Relaxed structures from a DFT study of SiH3(NMe2) adsorbed on bare Co(0001)

They can include metastable forms and reference structures, such as a clean host or a free molecule. Learned potentials proposed many of the starting structures, and made any amorphous part.

A slab (C2Co64H9NSi, net moment 115.1 μB), relaxed in r2SCAN+rVV10 with the first 32 atoms held:
77
Lattice="9.8533 0 0 -4.9267 8.5332 0 0 0 27" pbc="T T F"
Co 0 1.422 5
Co 2.463 1.422 5
Co 4.927 1.422 5
Co 7.39 1.422 5
Co -1.232 3.555 5
Co 1.232 3.555 5
Co 3.695 3.555 5
Co 6.158 3.555 5
Co -2.463 5.689 5
Co 0 5.689 5
Co 2.463 5.689 5
Co 4.927 5.689 5
Co -3.695 7.822 5
Co -1.232 7.822 5
Co 1.232 7.822 5
Co 3.695 7.822 5
Co 1.232 0.711 7.001
Co 3.695 0.711 7.001
Co 6.158 0.711 7.001
Co 8.622 0.711 7.001
Co 0 2.844 7.001
Co 2.463 2.844 7.001
Co 4.927 2.844 7.001
Co 7.39 2.844 7.001
Co -1.232 4.978 7.001
Co 1.232 4.978 7.001
Co 3.695 4.978 7.001
Co 6.158 4.978 7.001
Co -2.463 7.111 7.001
Co 0 7.111 7.001
Co 2.463 7.111 7.001
Co 4.927 7.111 7.001
Co 4.886 1.448 9.048
Co 3.657 3.58 9.048
Co -2.509 5.713 9.047
Co -1.273 7.844 9.048
Co -0.034 1.448 9.142
Co 2.402 1.435 9.079
Co 7.356 1.448 9.06
Co -1.27 3.573 9.062
Co 1.184 3.578 9.061
Co 6.121 3.578 9.065
Co -0.044 5.713 9.057
Co 2.423 5.711 9.057
Co 4.889 5.716 9.059
Co 1.193 7.847 9.061
Co 3.654 7.848 9.051
Co -3.747 7.868 9.09
Co 3.678 0.722 10.964
Co 6.114 0.733 10.981
Co 7.356 2.845 10.985
Co 2.446 2.871 10.952
Co 4.901 2.861 10.979
Co -1.281 5.021 10.974
Co 1.202 5.023 10.979
Co 3.664 4.984 10.978
Co 6.125 4.996 10.978
Co -2.496 7.124 10.963
Co -0.031 7.134 10.975
Co 2.41 7.12 11.003
Co 4.882 7.107 10.996
Co 8.553 0.705 11.072
Co -0.031 2.947 11.071
Co 1.25 0.713 11.168
H 3.608 7.874 12.033
H 0.168 3.226 12.673
Si -0.432 1.695 12.894
N 1.114 0.852 13.308
H 2.274 2.621 13.469
H 5.107 7.506 13.612
H 3.113 1.127 13.918
C 2.156 1.656 13.966
H -3.016 7.552 13.976
C -3.951 8.117 14.04
H 8.663 1.868 14.169
H 1.902 1.834 15.02
H -4.181 8.305 15.097

A slab (C2Co64H9NSi, net moment 115.1 μB), relaxed in r2SCAN+rVV10 with the first 32 atoms held:
77
Lattice="9.8533 0 0 -4.9267 8.5332 0 0 0 27" pbc="T T F"
Co 0 1.422 5
Co 2.463 1.422 5
Co 4.927 1.422 5
Co 7.39 1.422 5
Co -1.232 3.555 5
Co 1.232 3.555 5
Co 3.695 3.555 5
Co 6.158 3.555 5
Co -2.463 5.689 5
Co 0 5.689 5
Co 2.463 5.689 5
Co 4.927 5.689 5
Co -3.695 7.822 5
Co -1.232 7.822 5
Co 1.232 7.822 5
Co 3.695 7.822 5
Co 1.232 0.711 7.001
Co 3.695 0.711 7.001
Co 6.158 0.711 7.001
Co 8.622 0.711 7.001
Co 0 2.844 7.001
Co 2.463 2.844 7.001
Co 4.927 2.844 7.001
Co 7.39 2.844 7.001
Co -1.232 4.978 7.001
Co 1.232 4.978 7.001
Co 3.695 4.978 7.001
Co 6.158 4.978 7.001
Co -2.463 7.111 7.001
Co 0 7.111 7.001
Co 2.463 7.111 7.001
Co 4.927 7.111 7.001
Co 4.889 5.713 9.047
Co -1.273 7.839 9.047
Co 1.191 7.847 9.046
Co 3.658 7.846 9.048
Co -0.03 1.448 9.062
Co 2.422 1.447 9.065
Co 4.885 1.444 9.059
Co 7.354 1.446 9.062
Co -1.267 3.572 9.05
Co 1.2 3.58 9.144
Co 3.651 3.571 9.063
Co 6.118 3.579 9.058
Co -2.496 5.708 9.06
Co -0.023 5.689 9.086
Co 2.405 5.7 9.078
Co -3.732 7.846 9.065
Co 1.184 0.737 10.988
Co 3.679 0.702 10.975
Co 6.132 0.732 10.976
Co 8.588 0.722 10.986
Co 4.918 2.853 10.981
Co 7.337 2.854 11.001
Co -1.287 4.998 10.991
Co 3.677 5.008 10.951
Co 6.114 5.006 10.978
Co -2.496 7.13 10.979
Co -0.035 7.132 10.961
Co 4.895 7.14 10.979
Co 2.433 7.151 10.963
Co -0.073 2.845 11.075
Co 2.506 2.819 11.073
Co 1.214 5.049 11.167
H -1.256 3.497 12.037
H 2.849 2.841 12.669
Si 1.219 3.103 12.895
N 1.273 4.865 13.305
H 3.385 4.969 13.469
H -0.821 5.01 13.608
H 2.522 6.448 13.922
C 0.108 5.384 14.039
C 2.493 5.354 13.966
H 0.094 6.477 13.981
H 1 2.369 14.178
H 2.517 5.042 15.019
H 0.152 5.085 15.094

A slab (C2Co64H9NSi, net moment 115.1 μB), relaxed in r2SCAN+rVV10 with the first 32 atoms held:
77
Lattice="9.8533 0 0 -4.9267 8.5332 0 0 0 27" pbc="T T F"
Co 0 1.422 5
Co 2.463 1.422 5
Co 4.927 1.422 5
Co 7.39 1.422 5
Co -1.232 3.555 5
Co 1.232 3.555 5
Co 3.695 3.555 5
Co 6.158 3.555 5
Co -2.463 5.689 5
Co 0 5.689 5
Co 2.463 5.689 5
Co 4.927 5.689 5
Co -3.695 7.822 5
Co -1.232 7.822 5
Co 1.232 7.822 5
Co 3.695 7.822 5
Co 1.232 0.711 7.001
Co 3.695 0.711 7.001
Co 6.158 0.711 7.001
Co 8.622 0.711 7.001
Co 0 2.844 7.001
Co 2.463 2.844 7.001
Co 4.927 2.844 7.001
Co 7.39 2.844 7.001
Co -1.232 4.978 7.001
Co 1.232 4.978 7.001
Co 3.695 4.978 7.001
Co 6.158 4.978 7.001
Co -2.463 7.111 7.001
Co 0 7.111 7.001
Co 2.463 7.111 7.001
Co 4.927 7.111 7.001
Co 3.658 3.584 9.05
Co -0.041 5.715 9.049
Co 2.429 5.714 9.049
Co 2.423 1.445 9.052
Co 4.889 1.448 9.058
Co 7.359 1.45 9.088
Co -0.05 1.466 9.108
Co -1.26 3.56 9.105
Co 1.177 3.571 9.076
Co 6.127 3.576 9.06
Co -2.504 5.709 9.052
Co 4.89 5.714 9.069
Co -3.74 7.848 9.054
Co -1.273 7.847 9.052
Co 1.195 7.849 9.056
Co 3.658 7.854 9.062
Co 1.227 0.717 10.971
Co 3.671 0.727 10.976
Co 6.108 0.72 10.996
Co 2.448 2.864 10.963
Co 4.878 2.861 10.979
Co -1.262 5.028 10.968
Co 1.207 5.015 10.962
Co 3.66 4.998 10.985
Co 6.125 5.006 10.988
Co -2.493 7.132 10.973
Co -0.032 7.141 10.975
Co 2.421 7.121 10.98
Co 4.903 7.127 10.992
Co 8.594 0.677 11.07
Co 0.014 2.893 11.138
Co 7.31 2.892 11.068
H 8.941 0.318 12.556
H 7.149 3.319 12.578
Si 8.188 1.917 12.884
N -0.151 2.807 13.29
H 1.028 1.059 13.523
H -1.097 4.695 13.499
H 1.845 2.578 13.925
H 0.624 4.663 13.917
C 0.894 2.04 13.985
C -0.312 4.1 13.973
H 7.526 1.513 14.159
H 0.634 1.897 15.042
H -0.575 3.952 15.029

A slab (C2Co64H9NSi, net moment 115.2 μB), relaxed in r2SCAN+rVV10 with the first 32 atoms held:
77
Lattice="9.8533 0 0 -4.9267 8.5332 0 0 0 27" pbc="T T F"
Co 0 1.422 5
Co 2.463 1.422 5
Co 4.927 1.422 5
Co 7.39 1.422 5
Co -1.232 3.555 5
Co 1.232 3.555 5
Co 3.695 3.555 5
Co 6.158 3.555 5
Co -2.463 5.689 5
Co 0 5.689 5
Co 2.463 5.689 5
Co 4.927 5.689 5
Co -3.695 7.822 5
Co -1.232 7.822 5
Co 1.232 7.822 5
Co 3.695 7.822 5
Co 1.232 0.711 7.001
Co 3.695 0.711 7.001
Co 6.158 0.711 7.001
Co 8.622 0.711 7.001
Co 0 2.844 7.001
Co 2.463 2.844 7.001
Co 4.927 2.844 7.001
Co 7.39 2.844 7.001
Co -1.232 4.978 7.001
Co 1.232 4.978 7.001
Co 3.695 4.978 7.001
Co 6.158 4.978 7.001
Co -2.463 7.111 7.001
Co 0 7.111 7.001
Co 2.463 7.111 7.001
Co 4.927 7.111 7.001
Co 2.412 1.44 9.048
Co 6.116 3.578 9.049
Co -0.049 1.444 9.064
Co 4.886 1.445 9.056
Co 7.346 1.44 9.061
Co -1.273 3.58 9.052
Co 1.19 3.585 9.066
Co 3.653 3.58 9.056
Co -2.502 5.71 9.054
Co -0.023 5.719 9.11
Co 2.41 5.713 9.091
Co 4.88 5.713 9.063
Co -3.738 7.838 9.065
Co -1.266 7.841 9.061
Co 1.187 7.835 9.088
Co 3.656 7.843 9.059
Co 1.201 0.732 10.979
Co 6.117 0.746 10.993
Co 8.581 0.73 11.019
Co 3.653 0.753 10.974
Co -0.044 2.847 10.978
Co 2.445 2.846 10.975
Co 4.898 2.865 10.977
Co 7.353 2.856 10.97
Co -1.294 4.978 10.979
Co 3.677 4.983 10.993
Co 6.118 4.997 10.97
Co -2.514 7.129 10.977
Co 4.894 7.125 11.02
Co 1.216 4.918 11.102
Co 2.446 7.14 11.062
Co -0.094 7.18 11.089
H 3.665 7.834 12.052
H -0.496 7.059 12.632
H 0.945 4.67 12.666
Si 1.098 6.379 12.748
N 1.398 6.574 14.404
H 2.517 4.804 14.545
H 0.416 8.427 14.486
C 2.341 5.722 15.108
C 1.121 7.835 15.07
H 3.303 6.229 15.249
H 2.038 8.424 15.202
H 1.943 5.455 16.092
H 0.685 7.651 16.057

A slab (C2Co64H9NSi, net moment 115.1 μB), relaxed in r2SCAN+rVV10 with the first 32 atoms held:
77
Lattice="9.8533 0 0 -4.9267 8.5332 0 0 0 27" pbc="T T F"
Co 0 1.422 5
Co 2.463 1.422 5
Co 4.927 1.422 5
Co 7.39 1.422 5
Co -1.232 3.555 5
Co 1.232 3.555 5
Co 3.695 3.555 5
Co 6.158 3.555 5
Co -2.463 5.689 5
Co 0 5.689 5
Co 2.463 5.689 5
Co 4.927 5.689 5
Co -3.695 7.822 5
Co -1.232 7.822 5
Co 1.232 7.822 5
Co 3.695 7.822 5
Co 1.232 0.711 7.001
Co 3.695 0.711 7.001
Co 6.158 0.711 7.001
Co 8.622 0.711 7.001
Co 0 2.844 7.001
Co 2.463 2.844 7.001
Co 4.927 2.844 7.001
Co 7.39 2.844 7.001
Co -1.232 4.978 7.001
Co 1.232 4.978 7.001
Co 3.695 4.978 7.001
Co 6.158 4.978 7.001
Co -2.463 7.111 7.001
Co 0 7.111 7.001
Co 2.463 7.111 7.001
Co 4.927 7.111 7.001
Co 7.354 1.448 9.047
Co -2.503 5.707 9.047
Co 4.887 5.707 9.048
Co 3.653 7.844 9.046
Co -0.011 1.44 9.086
Co 2.426 1.435 9.145
Co 4.885 1.444 9.065
Co -1.265 3.572 9.06
Co 1.2 3.576 9.051
Co 3.657 3.567 9.062
Co 6.119 3.574 9.064
Co -0.04 5.71 9.058
Co 2.425 5.706 9.062
Co 1.192 7.846 9.059
Co -3.734 7.865 9.078
Co -1.266 7.851 9.063
Co 6.159 0.728 10.975
Co 8.586 0.729 10.961
Co -0.045 2.879 10.992
Co 4.881 2.871 10.987
Co 7.357 2.861 10.978
Co -1.278 5 10.978
Co 1.196 5.016 11.002
Co 3.668 4.998 10.986
Co 6.117 4.988 10.979
Co -2.498 7.109 10.95
Co -0.012 7.112 10.98
Co 2.432 7.121 10.976
Co 4.876 7.115 10.962
Co 3.739 0.685 11.072
Co 2.425 2.903 11.078
Co 1.162 0.686 11.166
H 1.265 3.602 12.039
H 3.899 0.382 12.67
Si 2.844 1.651 12.896
N 1.353 0.708 13.304
H -2.59 7.366 13.453
H 0.168 2.437 13.624
H 5.551 7.357 13.909
H 9.218 0.899 13.977
C 0.314 1.44 14.044
C -3.374 7.937 13.956
H 3.362 2.211 14.181
H -3.091 8.068 15.009
H 0.591 1.54 15.101

A slab (C2Co64H9NSi, net moment 102.7 μB), relaxed in rev-vdW-DF2 with the first 32 atoms held:
77
Lattice="9.8918 0 0 -4.9459 8.5665 0 0 0 27.1053" pbc="T T F"
Co 0 1.428 5.019
Co 2.473 1.428 5.019
Co 4.946 1.428 5.019
Co 7.419 1.428 5.019
Co -1.237 3.569 5.019
Co 1.237 3.569 5.019
Co 3.709 3.569 5.019
Co 6.182 3.569 5.019
Co -2.473 5.711 5.019
Co 0 5.711 5.019
Co 2.473 5.711 5.019
Co 4.946 5.711 5.019
Co -3.709 7.853 5.019
Co -1.237 7.853 5.019
Co 1.237 7.853 5.019
Co 3.709 7.853 5.019
Co 1.237 0.714 7.028
Co 3.709 0.714 7.028
Co 6.182 0.714 7.028
Co 8.656 0.714 7.028
Co 0 2.855 7.028
Co 2.473 2.855 7.028
Co 4.946 2.855 7.028
Co 7.419 2.855 7.028
Co -1.237 4.997 7.028
Co 1.237 4.997 7.028
Co 3.709 4.997 7.028
Co 6.182 4.997 7.028
Co -2.473 7.139 7.028
Co 0 7.139 7.028
Co 2.473 7.139 7.028
Co 4.946 7.139 7.028
Co 3.718 7.85 9.048
Co 0.002 1.446 9.096
Co 2.477 1.422 9.065
Co 4.952 1.425 9.065
Co 7.432 1.431 9.084
Co -1.223 3.55 9.096
Co 1.226 3.559 9.075
Co 3.713 3.569 9.062
Co 6.188 3.566 9.052
Co -2.47 5.706 9.056
Co 0.004 5.709 9.058
Co 2.479 5.709 9.06
Co 4.951 5.706 9.07
Co -3.708 7.848 9.06
Co -1.231 7.849 9.059
Co 1.246 7.854 9.064
Co 1.262 0.694 11.009
Co 3.718 0.708 11.004
Co 6.181 0.699 11.02
Co 2.488 2.848 10.994
Co 4.923 2.852 11.003
Co -1.235 5.03 10.981
Co 1.252 5.016 10.988
Co 3.707 4.997 11.007
Co 6.175 5.009 11.001
Co -2.462 7.137 10.998
Co 0.008 7.148 10.999
Co 2.471 7.137 11.004
Co 4.951 7.116 11.018
Co 8.652 0.682 11.072
Co 0.048 2.898 11.148
Co 7.357 2.89 11.065
H 4.869 8.537 12.012
H 7.187 3.237 12.623
Si 8.251 1.919 12.879
N -0.138 2.871 13.287
H -1.126 4.755 13.441
H 1.062 1.134 13.587
H 0.591 4.755 13.932
C 0.899 2.127 14.029
H 1.853 2.679 13.992
C -0.345 4.171 13.953
H 7.713 1.409 14.189
H -0.651 4.025 15.007
H 0.601 2.001 15.088

A slab (C2Co64H9NSi, net moment 104.7 μB), relaxed in vdW-DF2 with the first 32 atoms held:
77
Lattice="10.2031 0 0 -5.1016 8.8362 0 0 0 27.9585" pbc="T T F"
Co 0 1.472 5.178
Co 2.55 1.472 5.178
Co 5.102 1.472 5.178
Co 7.652 1.472 5.178
Co -1.276 3.681 5.178
Co 1.276 3.681 5.178
Co 3.826 3.681 5.178
Co 6.377 3.681 5.178
Co -2.55 5.891 5.178
Co 0 5.891 5.178
Co 2.55 5.891 5.178
Co 5.102 5.891 5.178
Co -3.826 8.1 5.178
Co -1.276 8.1 5.178
Co 1.276 8.1 5.178
Co 3.826 8.1 5.178
Co 1.276 0.736 7.249
Co 3.826 0.736 7.249
Co 6.377 0.736 7.249
Co 8.928 0.736 7.249
Co 0 2.945 7.249
Co 2.55 2.945 7.249
Co 5.102 2.945 7.249
Co 7.652 2.945 7.249
Co -1.276 5.155 7.249
Co 1.276 5.155 7.249
Co 3.826 5.155 7.249
Co 6.377 5.155 7.249
Co -2.55 7.363 7.249
Co 0 7.363 7.249
Co 2.55 7.363 7.249
Co 5.102 7.363 7.249
Co 2.561 1.468 9.341
Co 5.113 1.469 9.346
Co 3.84 3.682 9.345
Co -2.545 5.882 9.34
Co 0.01 5.883 9.341
Co 2.565 5.886 9.344
Co -3.819 8.091 9.338
Co -1.266 8.094 9.347
Co 1.287 8.095 9.345
Co -0.006 1.484 9.4
Co 7.673 1.473 9.383
Co -1.258 3.651 9.402
Co 1.266 3.664 9.365
Co 6.4 3.666 9.352
Co 5.112 5.884 9.357
Co 3.836 8.111 9.35
Co 1.32 0.712 11.316
Co 3.839 0.729 11.347
Co 6.352 0.714 11.341
Co 2.583 2.94 11.333
Co 5.086 2.939 11.342
Co -1.267 5.191 11.315
Co 1.294 5.17 11.331
Co 6.376 5.164 11.343
Co 2.545 7.343 11.339
Co 5.118 7.347 11.341
Co -2.541 7.36 11.341
Co 0.008 7.365 11.345
Co 3.832 5.15 11.352
Co 8.935 0.671 11.462
Co 0.074 2.98 11.506
Co 7.604 2.973 11.462
H 9.187 0.415 13.026
H 7.515 3.32 13.025
Si 8.484 1.944 13.339
N -0.192 2.828 13.798
H 1.002 1.067 14.031
H -1.124 4.74 14.029
C 0.848 2.03 14.518
H 1.795 2.575 14.511
C -0.368 4.127 14.518
H 0.577 4.676 14.514
H 7.764 1.53 14.576
H 0.549 1.854 15.56
H -0.672 3.955 15.559

A slab (C2Co64H9NSi, net moment 102.1 μB), relaxed in rev-vdW-DF2 with the first 32 atoms held:
77
Lattice="9.8918 0 0 -4.9459 8.5665 0 0 0 27.1053" pbc="T T F"
Co 0 1.428 5.019
Co 2.473 1.428 5.019
Co 4.946 1.428 5.019
Co 7.419 1.428 5.019
Co -1.237 3.569 5.019
Co 1.237 3.569 5.019
Co 3.709 3.569 5.019
Co 6.182 3.569 5.019
Co -2.473 5.711 5.019
Co 0 5.711 5.019
Co 2.473 5.711 5.019
Co 4.946 5.711 5.019
Co -3.709 7.853 5.019
Co -1.237 7.853 5.019
Co 1.237 7.853 5.019
Co 3.709 7.853 5.019
Co 1.237 0.714 7.028
Co 3.709 0.714 7.028
Co 6.182 0.714 7.028
Co 8.656 0.714 7.028
Co 0 2.855 7.028
Co 2.473 2.855 7.028
Co 4.946 2.855 7.028
Co 7.419 2.855 7.028
Co -1.237 4.997 7.028
Co 1.237 4.997 7.028
Co 3.709 4.997 7.028
Co 6.182 4.997 7.028
Co -2.473 7.139 7.028
Co 0 7.139 7.028
Co 2.473 7.139 7.028
Co 4.946 7.139 7.028
Co 3.716 7.852 9.049
Co 0.001 1.428 9.069
Co 2.475 1.424 9.066
Co 4.95 1.426 9.064
Co 7.422 1.423 9.066
Co -1.232 3.569 9.064
Co 1.24 3.567 9.052
Co 3.714 3.567 9.062
Co 6.187 3.567 9.061
Co -2.468 5.709 9.065
Co 0.013 5.714 9.078
Co 2.467 5.709 9.07
Co 4.949 5.71 9.066
Co -3.704 7.848 9.071
Co -1.233 7.848 9.054
Co 1.235 7.842 9.073
Co 1.243 0.716 11.008
Co 3.704 0.73 11.005
Co 6.182 0.728 11.011
Co 8.657 0.72 11.03
Co -0.006 2.839 11.004
Co 2.488 2.839 11.006
Co 7.419 2.848 10.999
Co 4.951 2.856 11.005
Co -1.259 4.983 10.998
Co 3.723 4.987 11.008
Co 6.179 4.995 11.001
Co -2.49 7.138 11.006
Co 4.953 7.134 11.032
Co 1.249 4.92 11.07
Co -0.058 7.184 11.071
Co 2.513 7.157 11.056
H 3.688 7.841 12.05
H 1.006 4.588 12.581
H -0.439 7.129 12.597
Si 1.186 6.388 12.706
N 1.363 6.478 14.4
H 2.524 4.718 14.488
H 0.302 8.295 14.55
C 2.261 5.582 15.115
C 0.969 7.662 15.151
H 3.196 6.097 15.402
H 1.851 8.265 15.439
H 1.776 5.208 16.034
H 0.435 7.369 16.072

A slab (C2Co64H9NSi, net moment 104.7 μB), relaxed in vdW-DF2 with the first 32 atoms held:
77
Lattice="10.2031 0 0 -5.1016 8.8362 0 0 0 27.9585" pbc="T T F"
Co 0 1.472 5.178
Co 2.55 1.472 5.178
Co 5.102 1.472 5.178
Co 7.652 1.472 5.178
Co -1.276 3.681 5.178
Co 1.276 3.681 5.178
Co 3.826 3.681 5.178
Co 6.377 3.681 5.178
Co -2.55 5.891 5.178
Co 0 5.891 5.178
Co 2.55 5.891 5.178
Co 5.102 5.891 5.178
Co -3.826 8.1 5.178
Co -1.276 8.1 5.178
Co 1.276 8.1 5.178
Co 3.826 8.1 5.178
Co 1.276 0.736 7.249
Co 3.826 0.736 7.249
Co 6.377 0.736 7.249
Co 8.928 0.736 7.249
Co 0 2.945 7.249
Co 2.55 2.945 7.249
Co 5.102 2.945 7.249
Co 7.652 2.945 7.249
Co -1.276 5.155 7.249
Co 1.276 5.155 7.249
Co 3.826 5.155 7.249
Co 6.377 5.155 7.249
Co -2.55 7.363 7.249
Co 0 7.363 7.249
Co 2.55 7.363 7.249
Co 5.102 7.363 7.249
Co 2.553 1.464 9.343
Co 5.108 1.469 9.348
Co 7.662 1.463 9.35
Co -1.267 3.677 9.344
Co 3.834 3.675 9.346
Co 6.384 3.676 9.349
Co -2.543 5.887 9.346
Co 3.835 8.094 9.33
Co 0.004 1.468 9.356
Co 1.282 3.691 9.356
Co 0.022 5.894 9.4
Co 2.541 5.886 9.38
Co 5.11 5.891 9.35
Co -3.818 8.092 9.359
Co -1.258 8.087 9.358
Co 1.274 8.08 9.38
Co 1.292 0.738 11.347
Co 3.822 0.756 11.343
Co 6.376 0.763 11.342
Co -0.009 2.92 11.336
Co 2.573 2.921 11.341
Co 7.656 2.932 11.342
Co -1.312 5.127 11.328
Co 3.856 5.13 11.34
Co 6.375 5.152 11.344
Co -2.572 7.357 11.341
Co 8.931 0.74 11.379
Co 5.112 2.945 11.351
Co 2.592 7.382 11.419
Co 5.113 7.353 11.381
Co 1.296 5.069 11.472
Co -0.057 7.415 11.47
H 3.838 8.096 12.39
H 1.109 5.002 13.14
H -0.224 7.281 13.128
Si 1.289 6.633 13.163
N 1.709 6.889 14.82
H 0.724 8.76 14.95
H 2.834 5.102 14.977
H 3.743 6.569 15.396
C 1.531 8.216 15.442
H 2.447 8.818 15.374
C 2.763 6.077 15.46
H 2.52 5.925 16.516
H 1.273 8.096 16.499
